Relaxed surfaces of SiMn3 (Pm-3m)

Miller indices refer to the conventional cell with roughly a = 3.7 Å. A slab's termination, or an adsorbate's site, needn't be the most stable one. Unless it was free, the lattice is the bulk crystal's, which may come from another functional.

A (111) slab (15 Mn and 5 Si atoms, net moment 11.2 μB), relaxed in r2SCAN:
20
Lattice="5.1666 0 0 2.5363 4.5012 0 0 0 22.7413" pbc="T T F"
Si 0.054 0.032 7.074
Mn 2.595 0.026 7.093
Mn 1.297 2.248 7.093
Mn 3.883 2.269 7.087
Mn 6.372 3.723 9.222
Si 2.528 1.477 9.275
Mn 5.098 1.469 9.265
Mn 3.782 3.72 9.265
Mn 1.221 0.714 11.371
Mn 3.804 0.714 11.371
Mn 2.489 2.964 11.371
Si 5.073 2.964 11.371
Mn 3.773 2.205 13.52
Mn 6.363 2.208 13.477
Mn 5.048 4.46 13.477
Si 7.617 4.451 13.466
Mn 5.014 1.401 15.648
Mn 3.682 3.68 15.648
Si 2.388 1.395 15.668
Mn 6.262 3.659 15.654

A (100) slab (9 Mn and 3 Si atoms, net moment 6.9 μB), relaxed in r2SCAN with the first 4 atoms held:
12
Lattice="3.62 0 0 0 3.6864 0 0 0 23.496" pbc="T T F"
Si 0 0 10.826
Mn 1.81 1.843 10.826
Mn 1.81 0 12.67
Mn 0 1.843 12.67
Mn 1.81 1.843 7.075
Si 0 0 7.272
Mn 1.81 0 9.018
Mn 0 1.843 8.992
Si 0 0 14.518
Mn 1.81 1.843 14.517
Mn 1.81 0 16.455
Mn 0 1.843 16.485

A (221) slab (54 Mn and 18 Si atoms, net moment 41.9 μB), relaxed in r2SCAN:
72
Lattice="5.2134 0 0 0 15.3898 0 0 0 25.3166" pbc="T T F"
Mn 1.328 1.381 7.101
Mn 3.886 1.381 7.101
Mn 2.607 7.03 7.597
Mn 0 14.604 7.686
Si 2.607 14.567 7.703
Si 0 6.795 7.786
Mn 1.308 4.667 8.301
Mn 3.905 4.667 8.301
Mn 1.287 12.346 8.297
Mn 3.927 12.346 8.297
Mn 2.607 10.12 8.855
Si 0 10.215 8.943
Mn 0 2.506 8.964
Si 2.607 2.539 9.019
Mn 1.276 8.059 9.544
Mn 3.938 8.059 9.544
Mn 1.313 0.371 9.638
Mn 3.9 0.371 9.638
Mn 0 5.899 10.201
Si 2.607 5.961 10.216
Si 0 13.633 10.22
Mn 2.607 13.608 10.174
Mn 1.303 3.771 10.846
Mn 3.91 3.771 10.846
Mn 1.309 11.452 10.817
Mn 3.904 11.452 10.817
Si 0 1.629 11.449
Mn 0 9.322 11.417
Si 2.607 9.305 11.401
Mn 2.607 1.626 11.468
Mn 1.297 7.185 12.048
Mn 3.916 7.185 12.048
Mn 1.308 14.874 12.066
Mn 3.906 14.874 12.066
Si 0 5.046 12.658
Mn 2.607 5.046 12.658
Mn 0 12.741 12.658
Si 2.607 12.741 12.658
Mn 1.297 2.906 13.268
Mn 3.916 2.906 13.268
Mn 1.308 10.607 13.25
Mn 3.906 10.607 13.25
Mn 2.607 8.466 13.849
Mn 0 0.769 13.9
Si 2.607 0.786 13.915
Si 0 8.463 13.867
Mn 1.303 6.32 14.47
Mn 3.91 6.32 14.47
Mn 1.309 14.03 14.499
Mn 3.904 14.03 14.499
Si 2.607 4.131 15.101
Mn 0 4.193 15.116
Si 0 11.848 15.096
Mn 2.607 11.873 15.143
Mn 1.313 9.72 15.678
Mn 3.9 9.72 15.678
Mn 1.276 2.033 15.772
Mn 3.938 2.033 15.772
Si 2.607 7.552 16.298
Mn 0 7.585 16.353
Si 0 15.267 16.373
Mn 2.607 15.362 16.462
Mn 1.308 5.424 17.015
Mn 3.905 5.424 17.015
Mn 1.287 13.135 17.019
Mn 3.927 13.135 17.019
Si 0 3.296 17.531
Mn 0 10.877 17.63
Si 2.607 10.914 17.613
Mn 2.607 3.061 17.72
Mn 1.328 8.711 18.216
Mn 3.886 8.711 18.216

A (211) slab (42 Mn and 14 Si atoms, net moment 31.4 μB), relaxed in r2SCAN:
56
Lattice="5.1666 0 0 0.1879 12.6925 0 0 0 24.7824" pbc="T T F"
Mn 1.279 0.078 7.133
Mn 4.089 12.681 7.064
Si 0.065 2.189 7.824
Mn 2.637 2.158 7.832
Mn 2.702 8.301 7.824
Si 5.258 8.544 7.93
Mn 1.436 10.598 8.465
Mn 1.344 4.306 8.601
Mn 3.941 4.322 8.606
Mn 4.035 10.625 8.612
Mn 5.232 6.483 9.306
Si 2.546 0.025 9.414
Mn 5.117 0.051 9.44
Si 2.673 6.35 9.44
Mn 1.256 2.176 10.146
Mn 3.856 2.173 10.119
Mn 1.356 8.535 10.154
Mn 3.928 8.53 10.155
Mn 2.58 4.276 10.908
Si 5.176 4.303 10.901
Mn 2.648 10.649 10.893
Si 5.259 10.637 10.897
Mn 1.213 0.068 11.646
Mn 1.302 6.413 11.631
Mn 3.79 0.071 11.657
Mn 3.895 6.407 11.657
Si 2.536 2.18 12.391
Mn 5.12 2.18 12.391
Si 2.63 8.527 12.391
Mn 5.214 8.527 12.391
Mn 1.282 4.29 13.125
Mn 3.86 4.293 13.137
Mn 1.365 10.647 13.125
Mn 3.958 10.64 13.151
Mn 2.493 0.085 13.874
Si 5.063 0.057 13.882
Mn 2.612 6.404 13.89
Si 5.168 6.416 13.886
Mn 3.817 2.185 14.636
Mn 1.333 8.523 14.627
Mn 3.904 8.518 14.628
Mn 1.216 2.188 14.664
Mn 5.123 4.31 15.343
Si 2.588 10.703 15.343
Si 2.527 4.336 15.369
Mn 5.195 10.571 15.476
Mn 1.132 0.039 16.176
Mn 3.728 0.055 16.182
Mn 1.225 6.428 16.171
Mn 3.824 6.455 16.317
Si 5.17 8.509 16.852
Mn 2.436 2.203 16.95
Si 5.008 2.172 16.959
Mn 2.559 8.752 16.958
Mn 3.794 4.283 17.649
Mn 1.172 4.372 17.718
